Relaxed structures: Pm-3m LaPd3(100) on Cmcm CaTi2O4(001)

5 cells of LaPd3(100) on 6 of CaTi2O4(001), with [02-1] along [100]; the film is strained by +3.7% and −1.6% in the plane and −0.9% along its normal. The learned potential PET-MAD placed the film on the substrate, for up to three pairs of terminations. DFT then relaxed up to 6 Å on each side of the interface, with the rest of the substrate held and the rest of the film rigid, and the same atoms of each slab alone.

The interface (18 Ca, 15 La, 72 O, 45 Pd and 36 Ti atoms), relaxed in r2SCAN+rVV10:
186
Lattice="9.2103 0 0 0 9.6996 0 0 0 40.32" pbc="T T F"
O 3.068 2.514 6.95
O 6.138 2.514 6.95
O 9.208 2.514 6.95
O 1.533 7.363 6.95
O 4.603 7.363 6.95
O 7.673 7.363 6.95
Ti 1.534 1.379 7.53
Ti 4.604 1.379 7.53
Ti 7.674 1.379 7.53
Ti 3.069 6.229 7.53
Ti 6.139 6.229 7.53
Ti 9.209 6.229 7.53
O -0.001 0.096 8.028
O 3.069 0.096 8.028
O 6.139 0.096 8.028
O 1.534 4.946 8.028
O 4.604 4.946 8.028
O 7.674 4.946 8.028
Ti 0.002 3.697 8.571
Ti 3.072 3.697 8.571
Ti 6.142 3.697 8.571
Ti 1.537 8.547 8.571
Ti 4.607 8.547 8.571
Ti 7.677 8.547 8.571
O 1.535 2.293 9.136
O 4.605 2.293 9.136
O 7.675 2.293 9.136
O 0 7.143 9.136
O 3.07 7.143 9.136
O 6.14 7.143 9.136
Ca 0.001 1.144 10.516
Ca 3.071 1.144 10.516
Ca 6.141 1.144 10.516
O 3.069 4.255 10.48
O 6.139 4.255 10.48
O 9.209 4.255 10.48
Ca 1.536 5.994 10.516
Ca 4.606 5.994 10.516
Ca 7.676 5.994 10.516
O 1.534 9.105 10.48
O 4.604 9.105 10.48
O 7.674 9.105 10.48
O 1.535 2.261 11.906
O 4.605 2.261 11.906
O 7.675 2.261 11.906
O 0 7.111 11.906
O 3.07 7.111 11.906
O 6.14 7.111 11.906
Ti 0 3.65 12.335
Ti 3.07 3.65 12.335
Ti 6.14 3.65 12.335
Ti 1.535 8.499 12.335
Ti 4.605 8.499 12.335
Ti 7.675 8.499 12.335
O 0 0 12.978
O 3.07 0 12.978
O 6.14 0 12.978
O 1.535 4.85 12.978
O 4.605 4.85 12.978
O 7.675 4.85 12.978
Ti 1.535 1.2 13.62
Ti 4.605 1.2 13.62
Ti 7.675 1.2 13.62
Ti 0 6.05 13.62
Ti 3.07 6.05 13.62
Ti 6.14 6.05 13.62
O 0 2.589 14.049
O 3.07 2.589 14.049
O 6.14 2.589 14.049
O 1.535 7.438 14.049
O 4.605 7.438 14.049
O 7.675 7.438 14.049
O 1.535 0.594 15.485
O 4.605 0.594 15.485
O 7.675 0.594 15.485
Ca 1.535 3.679 15.485
Ca 4.605 3.679 15.485
Ca 7.675 3.679 15.485
O 0 5.444 15.485
O 3.07 5.444 15.485
O 6.14 5.444 15.485
Ca 0 8.528 15.485
Ca 3.07 8.528 15.485
Ca 6.14 8.528 15.485
O 3.067 2.548 16.889
O 6.139 2.545 16.888
O 9.206 2.549 16.89
O 1.536 7.397 16.887
O 4.597 7.4 16.896
O 7.674 7.401 16.894
Ti 1.529 1.215 17.335
Ti 4.602 1.211 17.34
Ti 7.674 1.215 17.333
Ti 0.004 6.066 17.34
Ti 3.065 6.068 17.334
Ti 6.133 6.068 17.337
O 1.524 4.782 17.837
O 7.673 4.788 17.828
O 3.067 9.632 17.825
O 4.608 4.792 17.867
O 0.006 9.64 17.864
O 6.126 9.636 17.85
Ti 3.059 3.655 18.627
Ti 7.668 8.512 18.632
Ti 6.156 3.64 18.666
Ti 9.194 3.658 18.672
Ti 1.552 8.486 18.679
Ti 4.583 8.506 18.685
O 1.515 2.248 19.056
O 4.615 2.245 19.06
O 7.673 2.225 19.072
O 0.019 7.097 19.064
O 3.059 7.071 19.084
O 6.117 7.095 19.063
O 6.192 4.415 20.239
O 9.171 4.45 20.246
O 1.583 9.309 20.223
O 3.034 4.312 20.276
O 7.653 9.171 20.282
O 4.558 9.3 20.26
Ca 9.196 1.102 20.591
Ca 4.591 5.909 20.592
Ca 6.15 1.117 20.687
Ca 3.072 1.31 20.695
Ca 1.545 5.961 20.732
Ca 7.674 6.14 20.662
Pd 5.182 2.857 22.921
Pd 2.444 3.753 22.882
Pd 8.888 4.671 22.93
Pd 0.592 7.652 22.939
Pd 7.078 8.581 22.86
Pd 4.25 9.536 22.938
Pd 7.949 1.888 23.017
Pd 3.32 6.755 23.023
Pd 1.492 0.877 23.055
Pd 6.067 5.756 23.056
Pd 6.098 0.883 24.913
La 3.369 1.869 24.912
La 7.023 3.791 24.935
La 1.483 5.687 24.904
Pd 7.956 6.677 24.94
La 5.203 7.72 24.937
La 8.831 9.558 24.916
Pd 0.592 2.802 24.986
Pd 4.248 4.77 24.977
Pd 2.409 8.645 25.003
Pd 1.491 0.87 27.019
Pd 7.936 1.839 27.013
Pd 5.183 2.825 27.025
Pd 2.418 3.787 27.043
Pd 8.862 4.749 27.024
Pd 6.106 5.737 27.021
Pd 3.335 6.697 27.023
Pd 0.567 7.653 27.029
Pd 7.023 8.643 27.028
Pd 4.267 9.626 27.038
Pd 6.1 0.878 29.069
La 3.335 1.848 29.056
Pd 0.574 2.818 29.069
La 7.019 3.788 29.056
Pd 4.258 4.758 29.069
La 1.493 5.728 29.056
Pd 7.942 6.698 29.069
La 5.177 7.668 29.056
Pd 2.416 8.637 29.069
La 8.861 9.607 29.056
Pd 1.499 0.873 31.175
Pd 7.949 1.851 31.153
Pd 5.183 2.813 31.175
Pd 2.423 3.791 31.153
Pd 8.867 4.753 31.175
Pd 6.107 5.731 31.153
Pd 3.341 6.693 31.175
Pd 0.581 7.671 31.153
Pd 7.025 8.633 31.175
Pd 4.265 9.611 31.153
Pd 6.11 0.873 32.955
Pd 0.584 2.813 32.955
Pd 4.268 4.753 32.955
Pd 7.952 6.693 32.955
Pd 2.426 8.633 32.955
La 3.343 1.846 33.338
La 7.027 3.786 33.338
La 1.501 5.726 33.338
La 5.185 7.666 33.338
La 8.869 9.605 33.338

The strained slab of Pm-3m LaPd3(100) alone (15 La and 45 Pd atoms), relaxed in r2SCAN+rVV10:
60
Lattice="9.2103 0 0 0 9.6996 0 0 0 24" pbc="T T F"
Pd 1.478 0.882 6.828
Pd 7.928 1.853 6.84
Pd 5.162 2.822 6.828
Pd 2.402 3.793 6.84
Pd 8.846 4.762 6.828
Pd 6.086 5.733 6.84
Pd 3.32 6.702 6.828
Pd 0.56 7.673 6.84
Pd 7.004 8.642 6.828
Pd 4.244 9.613 6.84
La 3.323 1.85 8.721
La 7.007 3.789 8.721
La 1.481 5.729 8.721
La 5.165 7.669 8.721
La 8.849 9.609 8.721
Pd 6.085 0.88 8.83
Pd 0.559 2.82 8.83
Pd 4.243 4.76 8.83
Pd 7.927 6.7 8.83
Pd 2.401 8.64 8.83
Pd 1.481 0.88 10.86
Pd 7.93 1.853 10.863
Pd 5.165 2.82 10.86
Pd 2.404 3.792 10.863
Pd 8.849 4.76 10.86
Pd 6.088 5.732 10.863
Pd 3.323 6.699 10.86
Pd 0.562 7.672 10.863
Pd 7.007 8.639 10.86
Pd 4.246 9.612 10.863
Pd 6.087 0.881 12.903
La 3.322 1.851 12.89
Pd 0.561 2.821 12.903
La 7.006 3.791 12.89
Pd 4.245 4.761 12.903
La 1.48 5.731 12.89
Pd 7.929 6.7 12.903
La 5.164 7.67 12.89
Pd 2.403 8.64 12.903
La 8.848 9.61 12.89
Pd 1.486 0.876 15.009
Pd 7.936 1.854 14.987
Pd 5.17 2.816 15.009
Pd 2.41 3.794 14.987
Pd 8.854 4.756 15.009
Pd 6.094 5.734 14.987
Pd 3.328 6.696 15.009
Pd 0.568 7.674 14.987
Pd 7.012 8.636 15.009
Pd 4.252 9.614 14.987
Pd 6.097 0.876 16.789
Pd 0.571 2.816 16.789
Pd 4.255 4.756 16.789
Pd 7.939 6.696 16.789
Pd 2.413 8.636 16.789
La 3.33 1.849 17.172
La 7.014 3.789 17.172
La 1.488 5.728 17.172
La 5.172 7.668 17.172
La 8.856 9.608 17.172

The interface (18 Ca, 15 La, 72 O, 45 Pd and 36 Ti atoms), relaxed in r2SCAN+rVV10:
186
Lattice="9.2103 0 0 0 9.6996 0 0 0 40.32" pbc="T T F"
Ca 0.004 1.045 7.332
Ca 3.074 1.045 7.332
Ca 6.144 1.045 7.332
O 0.003 4.346 7.305
O 3.073 4.346 7.305
O 6.143 4.346 7.305
Ca 1.539 5.895 7.332
Ca 4.609 5.895 7.332
Ca 7.679 5.895 7.332
O 1.538 9.196 7.305
O 4.608 9.196 7.305
O 7.678 9.196 7.305
O 1.537 2.244 8.568
O 4.607 2.244 8.568
O 7.677 2.244 8.568
O 0.002 7.094 8.568
O 3.072 7.094 8.568
O 6.142 7.094 8.568
Ti 0.005 3.653 9.014
Ti 3.075 3.653 9.014
Ti 6.145 3.653 9.014
Ti 1.54 8.502 9.014
Ti 4.61 8.502 9.014
Ti 7.68 8.502 9.014
O 1.538 4.849 9.709
O 4.608 4.849 9.709
O 7.678 4.849 9.709
O 0.003 9.698 9.709
O 3.073 9.698 9.709
O 6.143 9.698 9.709
Ti 1.537 1.206 10.351
Ti 4.607 1.206 10.351
Ti 7.677 1.206 10.351
Ti 0.002 6.056 10.351
Ti 3.072 6.056 10.351
Ti 6.142 6.056 10.351
O 0.001 2.586 10.75
O 3.071 2.586 10.75
O 6.141 2.586 10.75
O 1.536 7.436 10.75
O 4.606 7.436 10.75
O 7.676 7.436 10.75
O 1.535 0.594 12.18
O 4.605 0.594 12.18
O 7.675 0.594 12.18
Ca 1.535 3.679 12.18
Ca 4.605 3.679 12.18
Ca 7.675 3.679 12.18
O 0 5.444 12.18
O 3.07 5.444 12.18
O 6.14 5.444 12.18
Ca 0 8.528 12.18
Ca 3.07 8.528 12.18
Ca 6.14 8.528 12.18
O 0 2.589 13.615
O 3.07 2.589 13.615
O 6.14 2.589 13.615
O 1.535 7.438 13.615
O 4.605 7.438 13.615
O 7.675 7.438 13.615
Ti 1.535 1.2 14.044
Ti 4.605 1.2 14.044
Ti 7.675 1.2 14.044
Ti 0 6.05 14.044
Ti 3.07 6.05 14.044
Ti 6.14 6.05 14.044
O 0 0 14.686
O 3.07 0 14.686
O 6.14 0 14.686
O 1.535 4.85 14.686
O 4.605 4.85 14.686
O 7.675 4.85 14.686
Ti 0 3.65 15.329
Ti 3.07 3.65 15.329
Ti 6.14 3.65 15.329
Ti 1.535 8.499 15.329
Ti 4.605 8.499 15.329
Ti 7.675 8.499 15.329
O 1.535 2.261 15.758
O 4.605 2.261 15.758
O 7.675 2.261 15.758
O 0 7.111 15.758
O 3.07 7.111 15.758
O 6.14 7.111 15.758
O 3.061 4.27 17.146
O 6.136 4.263 17.148
O 1.536 9.132 17.147
O 4.604 9.135 17.142
O 7.67 9.127 17.138
Ca 3.063 1.19 17.229
Ca 6.145 1.199 17.23
Ca 9.207 1.192 17.233
O 0.006 4.269 17.157
Ca 1.534 6.042 17.229
Ca 4.601 6.025 17.23
Ca 7.673 6.021 17.225
O 1.514 2.322 18.599
O 4.609 2.33 18.606
O 7.688 2.334 18.616
O 0.011 7.18 18.592
O 3.06 7.189 18.602
O 6.127 7.155 18.586
Ti 4.605 8.524 19.044
Ti 7.66 8.526 19.04
Ti 0.001 3.68 19.076
Ti 3.04 3.69 19.056
Ti 6.139 3.688 19.089
Ti 1.523 8.543 19.067
O 3.067 0.136 19.543
O 6.142 0.135 19.489
O 9.189 0.134 19.502
O 1.546 5.003 19.531
O 4.572 4.982 19.514
O 7.669 4.999 19.483
Ti 4.588 1.298 20.323
Ti 1.494 1.308 20.429
Ti 7.659 1.281 20.398
Ti 6.118 6.12 20.389
Ti 3.054 6.178 20.407
Ti 9.182 6.152 20.367
O 3.039 2.611 20.599
O 4.612 7.467 20.623
O 7.651 7.467 20.596
O 6.171 2.614 20.655
O 9.203 2.609 20.69
O 1.531 7.515 20.658
Pd 9.072 4.112 22.26
Pd 6.334 4.356 22.389
Pd 1.795 9.283 22.398
Pd 8.264 0.176 22.531
Pd 5.622 1.112 22.614
Pd 3.787 5.219 22.616
Pd 2.915 2.208 22.699
Pd 1.287 6.351 22.678
Pd 7.663 6.846 22.664
Pd 4.726 8.044 22.734
La 7.584 2.36 24.461
Pd 1.053 1.268 24.618
Pd 4.785 3.209 24.632
La 1.959 4.161 24.604
La 3.809 0.266 24.683
Pd 8.466 5.213 24.733
La 5.681 6.138 24.681
La 0.159 8.117 24.69
Pd 6.604 9.067 24.673
Pd 2.924 7.101 24.8
Pd 8.432 0.373 26.673
Pd 5.71 1.345 26.671
Pd 2.907 2.255 26.72
Pd 0.141 3.203 26.672
Pd 6.612 4.177 26.698
Pd 3.837 5.119 26.726
Pd 1.074 6.127 26.738
Pd 7.524 7.139 26.739
Pd 4.778 8.096 26.765
Pd 1.981 9.054 26.754
La 3.836 0.323 28.762
Pd 1.075 1.293 28.775
La 7.52 2.263 28.762
Pd 4.759 3.233 28.775
La 1.994 4.203 28.762
Pd 8.444 5.173 28.775
La 5.678 6.143 28.762
Pd 2.917 7.113 28.775
La 0.152 8.083 28.762
Pd 6.601 9.053 28.775
Pd 8.45 0.326 30.859
Pd 5.684 1.288 30.881
Pd 2.924 2.266 30.859
Pd 0.158 3.228 30.881
Pd 6.608 4.206 30.859
Pd 3.842 5.168 30.881
Pd 1.082 6.146 30.859
Pd 7.526 7.108 30.881
Pd 4.766 8.086 30.859
Pd 2 9.048 30.881
Pd 1.085 1.288 32.661
Pd 4.769 3.228 32.661
Pd 8.454 5.168 32.661
Pd 2.927 7.108 32.661
Pd 6.611 9.048 32.661
La 3.844 0.321 33.044
La 7.528 2.261 33.044
La 2.002 4.201 33.044
La 5.686 6.141 33.044
La 0.16 8.081 33.044

The interface (18 Ca, 15 La, 72 O, 45 Pd and 36 Ti atoms), relaxed in r2SCAN+rVV10:
186
Lattice="9.2103 0 0 0 9.6996 0 0 0 40.32" pbc="T T F"
Ca 0.004 1.045 7.284
Ca 3.074 1.045 7.284
Ca 6.144 1.045 7.284
O 0.003 4.346 7.257
O 3.073 4.346 7.257
O 6.143 4.346 7.257
Ca 1.539 5.895 7.284
Ca 4.609 5.895 7.284
Ca 7.679 5.895 7.284
O 1.538 9.196 7.257
O 4.608 9.196 7.257
O 7.678 9.196 7.257
O 1.537 2.244 8.521
O 4.607 2.244 8.521
O 7.677 2.244 8.521
O 0.002 7.094 8.521
O 3.072 7.094 8.521
O 6.142 7.094 8.521
Ti 0.005 3.653 8.966
Ti 3.075 3.653 8.966
Ti 6.145 3.653 8.966
Ti 1.54 8.502 8.966
Ti 4.61 8.502 8.966
Ti 7.68 8.502 8.966
O 1.538 4.849 9.661
O 4.608 4.849 9.661
O 7.678 4.849 9.661
O 0.003 9.698 9.661
O 3.073 9.698 9.661
O 6.143 9.698 9.661
Ti 1.537 1.206 10.303
Ti 4.607 1.206 10.303
Ti 7.677 1.206 10.303
Ti 0.002 6.056 10.303
Ti 3.072 6.056 10.303
Ti 6.142 6.056 10.303
O 0.001 2.586 10.703
O 3.071 2.586 10.703
O 6.141 2.586 10.703
O 1.536 7.436 10.703
O 4.606 7.436 10.703
O 7.676 7.436 10.703
O 1.535 0.594 12.132
O 4.605 0.594 12.132
O 7.675 0.594 12.132
Ca 1.535 3.679 12.132
Ca 4.605 3.679 12.132
Ca 7.675 3.679 12.132
O 0 5.444 12.132
O 3.07 5.444 12.132
O 6.14 5.444 12.132
Ca 0 8.528 12.132
Ca 3.07 8.528 12.132
Ca 6.14 8.528 12.132
O 0 2.589 13.567
O 3.07 2.589 13.567
O 6.14 2.589 13.567
O 1.535 7.438 13.567
O 4.605 7.438 13.567
O 7.675 7.438 13.567
Ti 1.535 1.2 13.996
Ti 4.605 1.2 13.996
Ti 7.675 1.2 13.996
Ti 0 6.05 13.996
Ti 3.07 6.05 13.996
Ti 6.14 6.05 13.996
O 0 0 14.639
O 3.07 0 14.639
O 6.14 0 14.639
O 1.535 4.85 14.639
O 4.605 4.85 14.639
O 7.675 4.85 14.639
Ti 0 3.65 15.281
Ti 3.07 3.65 15.281
Ti 6.14 3.65 15.281
Ti 1.535 8.499 15.281
Ti 4.605 8.499 15.281
Ti 7.675 8.499 15.281
O 1.535 2.261 15.71
O 4.605 2.261 15.71
O 7.675 2.261 15.71
O 0 7.111 15.71
O 3.07 7.111 15.71
O 6.14 7.111 15.71
Ca 6.151 1.144 17.116
O 3.04 4.249 17.128
O 0.012 4.258 17.127
O 6.154 4.277 17.07
Ca 4.596 5.99 17.138
Ca 7.685 6.016 17.142
O 1.523 9.099 17.131
O 4.588 9.121 17.079
O 7.698 9.11 17.091
Ca 0.005 1.172 17.166
Ca 3.049 1.167 17.163
Ca 1.53 6.031 17.169
O 4.614 2.302 18.489
O 7.671 2.282 18.525
O 6.148 7.131 18.504
O 1.509 2.292 18.597
O 3.059 7.139 18.551
O 9.203 7.144 18.579
Ti 6.13 3.654 18.956
Ti 4.596 8.499 18.961
Ti 7.682 8.509 19.019
Ti 3.074 3.644 19.074
Ti 0.007 3.652 19.062
Ti 1.549 8.485 19.118
O 6.157 0.066 19.364
O 4.629 4.929 19.399
O 3.089 0.085 19.517
O 7.649 4.898 19.498
O 9.185 0.043 19.676
O 1.533 4.905 19.703
Ti 4.682 1.201 20.101
Ti 7.598 1.224 20.235
Ti 3.171 6.117 20.231
Ti 6.131 6.058 20.17
Ti 1.541 1.284 20.297
Ti 9.112 6.096 20.259
O 6.121 2.638 20.602
O 4.646 7.458 20.609
O 3.151 2.476 20.701
O 9.076 2.588 20.729
O 7.585 7.483 20.667
O 1.484 7.325 20.795
La 0.041 8.745 22.409
La 7.332 3.392 22.599
Pd 4.634 4.8 22.844
La 5.486 7.628 22.826
Pd 6.565 0.605 22.885
Pd 0.842 2.07 22.913
La 1.781 5.252 22.933
La 3.712 1.808 23.003
Pd 8.247 6.099 23.029
Pd 2.768 8.396 23.336
Pd 1.782 0.593 24.941
Pd 8.25 1.45 24.901
Pd 5.574 2.584 24.924
Pd 9.197 4.251 24.896
Pd 6.414 5.376 24.932
Pd 0.846 7.232 24.912
Pd 7.43 8.322 24.87
Pd 2.75 3.493 24.978
Pd 3.655 6.318 24.956
Pd 4.712 9.442 24.97
Pd 2.754 8.317 26.925
Pd 6.449 0.554 27.024
La 3.666 1.519 27.045
Pd 0.907 2.482 27.009
La 7.364 3.451 27.023
Pd 4.589 4.433 27.014
La 1.804 5.411 27.047
Pd 8.261 6.361 26.976
La 5.519 7.339 26.995
La 9.201 9.283 26.992
Pd 1.828 0.547 29.037
Pd 8.277 1.519 29.035
Pd 5.512 2.487 29.037
Pd 2.751 3.459 29.035
Pd 9.196 4.427 29.037
Pd 6.435 5.399 29.035
Pd 3.67 6.367 29.037
Pd 0.909 7.339 29.035
Pd 7.354 8.306 29.037
Pd 4.593 9.279 29.035
Pd 6.433 0.547 31.068
Pd 0.907 2.487 31.068
Pd 4.591 4.427 31.068
Pd 8.275 6.367 31.068
Pd 2.749 8.306 31.068
La 3.672 1.518 31.177
La 7.357 3.458 31.177
La 1.83 5.398 31.177
La 5.514 7.338 31.177
La 9.199 9.278 31.177
Pd 1.827 0.549 33.07
Pd 8.275 1.519 33.058
Pd 5.511 2.489 33.07
Pd 2.749 3.459 33.058
Pd 9.195 4.429 33.07
Pd 6.433 5.399 33.058
Pd 3.669 6.369 33.07
Pd 0.907 7.339 33.058
Pd 7.353 8.309 33.07
Pd 4.591 9.279 33.058

The strained slab of Pm-3m LaPd3(100) alone (15 La and 45 Pd atoms), relaxed in r2SCAN+rVV10:
60
Lattice="9.2103 0 0 0 9.6996 0 0 0 24" pbc="T T F"
La 3.645 1.468 6.873
La 7.328 3.409 6.872
La 1.802 5.347 6.873
La 5.486 7.288 6.873
La 9.171 9.228 6.873
Pd 6.411 0.497 7.23
Pd 0.884 2.438 7.229
Pd 4.569 4.377 7.23
Pd 8.253 6.316 7.229
Pd 2.726 8.257 7.23
Pd 1.804 0.497 9.013
Pd 8.252 1.469 9.034
Pd 5.488 2.437 9.014
Pd 2.725 3.409 9.034
Pd 9.172 4.376 9.014
Pd 6.41 5.349 9.034
Pd 3.646 6.316 9.013
Pd 0.883 7.289 9.034
Pd 7.33 8.255 9.013
Pd 4.567 9.228 9.034
Pd 6.409 0.498 11.091
La 3.645 1.468 11.124
Pd 0.883 2.438 11.091
La 7.329 3.408 11.124
Pd 4.567 4.378 11.091
La 1.803 5.348 11.124
Pd 8.251 6.319 11.092
La 5.487 7.288 11.124
Pd 2.725 8.258 11.091
La 9.171 9.228 11.124
Pd 1.802 0.498 13.138
Pd 8.252 1.471 13.137
Pd 5.486 2.438 13.138
Pd 2.725 3.411 13.137
Pd 9.17 4.378 13.138
Pd 6.41 5.351 13.137
Pd 3.644 6.318 13.138
Pd 0.883 7.29 13.137
Pd 7.328 8.258 13.138
Pd 4.567 9.23 13.137
Pd 6.407 0.498 15.169
Pd 0.881 2.438 15.169
Pd 4.565 4.378 15.169
Pd 8.249 6.318 15.169
Pd 2.723 8.258 15.169
La 3.647 1.469 15.279
La 7.331 3.409 15.279
La 1.805 5.349 15.279
La 5.489 7.289 15.279
La 9.173 9.229 15.279
Pd 1.801 0.501 17.172
Pd 8.249 1.47 17.159
Pd 5.485 2.441 17.172
Pd 2.723 3.41 17.159
Pd 9.169 4.38 17.172
Pd 6.407 5.35 17.159
Pd 3.643 6.321 17.172
Pd 0.881 7.29 17.159
Pd 7.327 8.26 17.172
Pd 4.565 9.23 17.159
